Relaxed surfaces of Sr2BiInS5 (Cmc21)

Miller indices refer to the conventional cell with roughly a = 4.0 Å, b = 17.9 Å, c = 12.5 Å. A slab's termination, or an adsorbate's site, needn't be the most stable one. Unless it was free, the lattice is the bulk crystal's, which may come from another functional.

A (010) slab (4 Bi, 4 In, 20 S and 8 Sr atoms), relaxed in r2SCAN+rVV10:
36
Lattice="4.0617 0 0 0 12.426 0 0 0 33.4244" pbc="T T F"
S 0 0.874 7.863
In 0 3.083 8.698
S 2.031 4.587 8.733
Sr 2.031 12.41 9.787
S 0 10.015 10.254
Sr 2.031 7.853 10.562
S 0 2.252 11.236
Bi 2.031 4.151 11.657
S 0 6.092 11.704
S 2.031 12.291 12.829
Bi 0 10.437 12.904
S 2.031 8.462 13.531
Sr 0 1.634 14.382
S 2.031 3.966 14.356
Sr 0 6.215 14.765
In 2.031 9.495 15.945
S 0 10.906 15.883
S 2.031 1.065 16.564
S 2.031 7.278 16.86
In 2.031 3.282 17.48
S 0 4.693 17.542
Sr 0 0.002 18.659
Sr 0 7.847 19.042
S 2.031 10.179 19.068
S 2.031 2.249 19.893
Bi 0 4.224 20.521
S 2.031 6.078 20.595
S 0 12.305 21.72
Bi 2.031 10.364 21.767
S 0 8.465 22.188
Sr 2.031 1.64 22.863
S 0 3.802 23.17
Sr 2.031 6.197 23.638
In 0 9.296 24.726
S 2.031 10.8 24.691
S 0 7.087 25.562

A (021) slab (4 Bi, 4 In, 20 S and 8 Sr atoms), relaxed in r2SCAN+rVV10 with the first 15 atoms held:
36
Lattice="4.0617 0 0 2.0308 15.2801 0 0 0 29.9127" pbc="T T F"
S 4.062 13.15 12.233
Sr 4.062 0.18 12.524
Sr 4.062 7.911 12.651
S 4.062 4.481 13.255
Bi 2.031 11.634 13.338
In 2.031 3.41 14.186
S 2.031 1.035 14.595
S 2.031 7.441 14.932
S 4.062 10.358 14.981
S 2.031 13.782 15.575
Bi 4.062 5.906 16.01
In 4.062 12.555 16.289
S 2.031 3.939 16.688
Sr 4.062 1.362 16.915
Sr 2.031 9.311 17.346
S 4.062 2.453 7.852
S 4.062 9.126 8.108
Bi 2.031 0.848 8.652
In 2.031 8.302 9.255
S 2.031 13.994 9.35
Sr 4.062 11.954 9.632
Sr 4.062 4.026 10.266
S 2.031 6.339 10.695
S 2.031 1.941 11.039
S 2.031 9.918 11.308
S 4.062 7.217 18.22
S 4.062 11.32 18.357
S 4.062 14.997 18.471
S 4.062 2.862 19.513
Sr 2.031 13.066 19.631
Sr 2.031 5.064 19.8
S 2.031 9.66 20.564
Bi 2.031 1.09 20.722
In 4.062 8.269 20.925
S 4.062 6.071 21.709
S 2.031 14.893 21.771

A (001) slab (4 Bi, 4 In, 20 S and 8 Sr atoms), relaxed in r2SCAN+rVV10 with the first 14 atoms held:
36
Lattice="8.1233 0 0 2.0308 8.8926 0 0 0 27.9414" pbc="T T F"
Sr 2.031 6.592 12.319
Sr 6.092 6.592 12.319
S 4.062 8.773 12.828
S 8.123 8.773 12.828
Sr 4.062 1.958 13.913
Sr 8.123 1.958 13.913
S 4.062 5.01 14.028
S 8.123 5.01 14.028
S 2.031 8.096 15.459
S 6.092 8.096 15.459
Bi 2.031 5.027 15.904
Bi 6.092 5.027 15.904
S 2.031 2.43 16.179
S 6.092 2.43 16.179
S 6.148 4.169 7.585
Sr 6.074 6.966 8.157
S 8.16 0.806 9.119
S 4.059 0.789 9.157
Bi 7.981 3.886 9.401
Bi 4.103 3.895 9.542
S 8.104 6.438 10.049
S 4.058 6.389 10.062
In 6.15 0.64 10.534
In 2.003 0.904 10.643
S 6.104 3.304 11.207
S 2.186 3.277 11.489
In 4.079 7.957 16.939
In 8.107 8.084 16.982
S 4.051 5.512 17.778
S 8.134 5.622 17.794
Sr 8.257 2.375 18.541
Sr 3.901 2.23 18.598
S 1.909 0.059 19.107
S 6.194 0.25 19.152
Sr 2.042 6.538 19.769
S 2.058 3.741 20.183

A (113) slab (8 Bi, 8 In, 40 S and 16 Sr atoms), relaxed in r2SCAN+rVV10 with the first 33 atoms held:
72
Lattice="9.1215 0 0 2.7129 17.1906 0 0 0 26.4158" pbc="T T F"
Sr 1.909 8.701 11.112
S 2.738 5.52 11.215
S 2.821 11.634 11.322
In 8.667 12.653 11.261
Bi 2.865 2.62 11.363
S 8.553 6.869 11.459
Sr 3.147 14.723 11.496
S 5.141 17.084 11.501
Bi 5.353 11.036 11.55
S 6.383 13.754 11.593
S 4.885 8.315 11.683
S 8.345 10.243 11.737
Sr 8.117 16.531 11.912
S 5.396 2.419 11.971
Sr 5.974 5.468 12.187
S 9.69 14.059 12.928
In 8.672 2.403 12.991
S 8.09 0.034 13.424
Sr 1.005 5.965 13.974
S 1.834 2.784 14.077
In 7.763 9.917 14.123
S 1.917 8.898 14.185
Bi 4.673 17.074 14.226
S 7.648 4.132 14.321
Bi 4.448 8.3 14.412
Sr 2.243 11.987 14.358
S 4.237 14.347 14.363
S 3.98 5.579 14.545
S 5.479 11.018 14.455
S 7.44 7.506 14.599
Sr 7.213 13.794 14.775
S 7.204 16.873 14.834
Sr 5.07 2.731 15.049
S 9.876 5.318 7.679
S 2.665 8.496 8.298
S 9.861 9.352 8.427
Sr 2.798 11.441 8.424
S 3.755 14.423 8.525
S 3.355 2.692 8.633
Bi 3.094 5.452 8.654
In 9.396 15.277 8.728
S 7.29 16.439 8.651
Sr 1.627 0.287 8.808
S 5.715 11.018 8.806
S 9.249 12.874 8.794
Bi 6.152 13.663 8.864
Sr 6.209 2.318 9.219
S 6.32 5.265 9.164
Sr 7.071 8.287 9.479
In 8.755 5.094 9.801
S 10.676 16.903 9.855
S 9.02 2.698 10.5
S 8.788 11.392 15.749
In 10.485 16.896 15.954
S 9.953 14.539 16.236
S 1.046 0.101 16.815
Sr 9.109 3.324 16.897
S 1.048 6.066 16.898
Bi 3.764 14.296 16.991
S 4.524 8.363 17.145
Sr 1.437 8.973 17.115
S 6.65 1.397 17.221
Bi 3.68 5.379 17.231
In 6.986 7.232 17.169
S 3.092 2.859 17.341
S 3.092 11.745 17.257
Sr 6.044 10.93 17.48
Sr 4.026 0.035 17.65
S 6.478 4.905 17.555
S 6.291 14.067 17.593
In 9.622 12.673 18.208
S 7.987 8.985 18.489
